Relaxed surfaces of Hf3Zn4Ga4 (Immm)

Miller indices refer to the conventional cell with roughly a = 4.1 Å, b = 6.5 Å, c = 13.8 Å. A slab's termination, or an adsorbate's site, needn't be the most stable one. Unless it was free, the lattice is the bulk crystal's, which may come from another functional.

A (121) slab (20 Ga, 15 Hf and 20 Zn atoms), relaxed in r2SCAN with the first 15 atoms held:
55
Lattice="7.8123 0 0 -2.9816 9.2144 0 0 0 26.4104" pbc="T T F"
Ga 3.621 1.657 11.249
Zn 4.073 4.088 11.413
Zn -0.928 4.93 12.499
Ga -0.476 7.361 12.662
Hf 6.059 2.157 12.902
Ga 3.461 8.499 12.918
Zn 1.171 9.166 13.078
Hf 2.097 6.012 13.205
Zn 3.023 2.858 13.332
Hf 1.116 0.653 13.508
Ga 0.732 3.525 13.492
Ga 4.669 4.663 13.748
Zn 5.122 7.094 13.912
Zn 0.121 7.936 14.998
Ga 3.554 1.152 15.162
Ga 5.141 1.197 7.585
Zn 6.572 3.205 7.638
Zn 1.758 8.012 7.553
Ga 1.105 2.454 7.921
Zn 5.719 5.592 7.936
Zn 2.775 0.747 8.158
Hf 0.826 5.123 8.236
Ga 3.395 6.34 8.176
Ga -0.662 7.555 8.446
Hf 4.536 9.029 8.41
Hf 3.665 3.519 8.726
Zn 5.875 1.864 9.926
Ga 6.314 4.279 10.131
Ga 2.406 5.544 10.449
Hf 2.038 8.391 10.403
Zn 0.043 6.249 10.591
Zn -0.922 9.037 10.605
Hf 1.047 3.035 10.794
Hf 4.903 6.874 10.894
Ga 7.551 0.531 11.056
Ga -0.375 2.279 15.355
Hf -0.709 5.15 15.516
Hf 3.146 8.989 15.616
Zn 5.115 2.987 15.805
Zn 4.151 5.775 15.82
Hf 2.156 3.633 16.008
Ga 1.788 6.48 15.961
Ga -2.12 7.745 16.28
Zn 1.301 0.946 16.485
Hf 0.529 8.505 17.684
Hf -0.342 2.995 18.001
Ga 4.856 4.469 17.964
Ga 0.799 5.684 18.235
Hf 3.368 6.901 18.174
Zn 4.4 2.062 18.252
Ga 6.07 0.356 18.489
Zn -1.525 6.431 18.474
Ga 2.034 1.613 18.825
Zn -2.378 8.819 18.773
Zn 2.435 4.012 18.857

A (001) slab (8 Ga, 6 Hf and 8 Zn atoms), relaxed in r2SCAN:
22
Lattice="4.0474 0 0 0 6.5356 0 0 0 27.7113" pbc="T T F"
Ga 0 0 7.702
Zn 2.024 1.403 7.889
Zn 2.024 5.133 7.889
Hf 0 3.268 8.745
Ga 2.024 1.978 10.339
Ga 2.024 4.558 10.339
Hf 0 0 10.616
Hf 0 3.268 12.052
Zn 2.024 1.253 12.667
Zn 2.024 5.282 12.667
Ga 0 0 13.481
Ga 2.024 3.268 14.23
Zn 0 2.015 15.045
Zn 0 4.521 15.045
Hf 2.024 0 15.659
Hf 2.024 3.268 17.095
Ga 0 1.29 17.373
Ga 0 5.245 17.373
Hf 2.024 0 18.966
Zn 0 1.865 19.822
Zn 0 4.671 19.822
Ga 2.024 3.268 20.01

A (011) slab (16 Ga, 12 Hf and 16 Zn atoms), relaxed in r2SCAN with the first 14 atoms held:
44
Lattice="7.8123 0 0 -2.0969 7.8185 0 0 0 26.7818" pbc="T T F"
Hf 2.666 0.715 12.439
Hf 1.618 4.624 12.439
Zn 6.394 3.81 12.557
Zn 5.345 7.719 12.557
Ga 4.103 3.196 12.86
Ga 3.055 7.105 12.86
Ga 0.228 2.156 13.391
Ga -0.821 6.066 13.391
Zn 2.443 2.75 14.522
Zn 1.394 6.66 14.522
Hf 5.468 1.466 14.671
Hf 4.419 5.376 14.671
Zn 0.68 0.182 14.819
Zn -0.368 4.092 14.819
Ga 4.549 5.408 7.958
Zn -0.774 6.023 8.186
Zn 0.586 2.342 8.381
Zn 4.493 3.011 8.642
Zn 3.294 7.455 8.644
Hf 1.958 4.79 8.923
Hf 2.755 0.674 9.085
Ga 7.793 0.007 9.658
Ga -1.016 3.903 9.797
Ga 2.984 2.916 10.648
Ga 1.979 6.806 10.695
Zn -0.427 6.204 10.772
Hf 5.533 1.487 10.928
Zn 0.611 2.197 10.919
Hf 4.472 5.387 11.005
Ga 2.902 0.721 15.993
Ga 1.832 4.735 15.982
Ga 5.701 3.619 16.429
Ga 4.491 7.492 16.468
Zn 3.358 2.993 16.836
Hf 0.339 2.154 16.936
Hf -0.752 6.116 16.928
Zn 2.068 6.834 17.482
Hf 5.333 1.473 18.228
Hf 4.332 5.299 18.24
Zn 2.381 0.686 18.576
Zn 1.411 4.511 18.563
Ga 6.739 3.883 18.775
Ga 5.558 7.783 18.829
Ga 3.205 2.942 19.411

A (110) slab (24 Ga, 18 Hf and 24 Zn atoms), relaxed in r2SCAN:
66
Lattice="7.8123 0 0 -0.2478 13.3851 0 0 0 25.323" pbc="T T F"
Ga 1.904 11.789 7.38
Ga 5.303 1.246 7.525
Hf 0.034 0.103 7.82
Zn 2.91 0.737 7.839
Zn 6.691 3.243 8.191
Ga 1.31 2.555 8.288
Ga 5.456 9.558 8.42
Zn 3.016 9.876 8.456
Zn 7.106 7.692 8.77
Hf 4.86 12.201 8.985
Hf 0.074 10.467 9.052
Zn 5.771 5.444 9.242
Hf 3.851 3.176 9.35
Hf 0.892 4.93 9.48
Zn 1.674 7.817 9.481
Zn 6.139 1.304 9.916
Ga 3.444 6.042 9.948
Zn 1.934 12.409 9.894
Ga 7.362 12.862 10.425
Ga 3.758 0.615 10.769
Ga 2.236 9.941 10.821
Hf 4.692 8.379 10.901
Ga 6.342 3.416 11.023
Ga 7.174 6.667 11.043
Hf 1.114 1.885 11.175
Ga 6.09 10.927 11.412
Ga 2.578 4.307 11.621
Zn 0.016 9.13 11.637
Zn 3.794 11.724 11.946
Zn 4.157 2.597 12.172
Zn 0.286 4.621 12.163
Hf 2.018 6.906 12.568
Hf 6.142 0.377 12.657
Hf 0.786 11.881 12.666
Hf 4.91 5.352 12.755
Zn 6.641 7.637 13.16
Zn 2.771 9.661 13.151
Zn 3.134 0.534 13.377
Zn 6.912 3.128 13.686
Ga 4.349 7.951 13.702
Ga 0.837 1.331 13.911
Hf 5.814 10.373 14.148
Ga 7.565 5.592 14.28
Ga 0.586 8.842 14.3
Hf 2.235 3.88 14.422
Ga 4.692 2.317 14.502
Ga 3.17 11.643 14.554
Ga 7.13 12.782 14.898
Ga 3.484 6.216 15.375
Zn 0.788 10.954 15.407
Zn 4.746 13.235 15.429
Zn 5.253 4.441 15.842
Hf 6.036 7.329 15.843
Hf 3.077 9.082 15.973
Zn 1.157 6.814 16.081
Hf 2.068 0.057 16.338
Hf 6.854 1.791 16.271
Zn 7.634 4.566 16.553
Zn 3.912 2.382 16.867
Ga 1.472 2.701 16.903
Ga 5.617 9.703 17.035
Zn 0.236 9.015 17.132
Zn 4.018 11.521 17.484
Hf 6.893 12.155 17.503
Ga 1.624 11.012 17.798
Ga 5.024 0.47 17.943
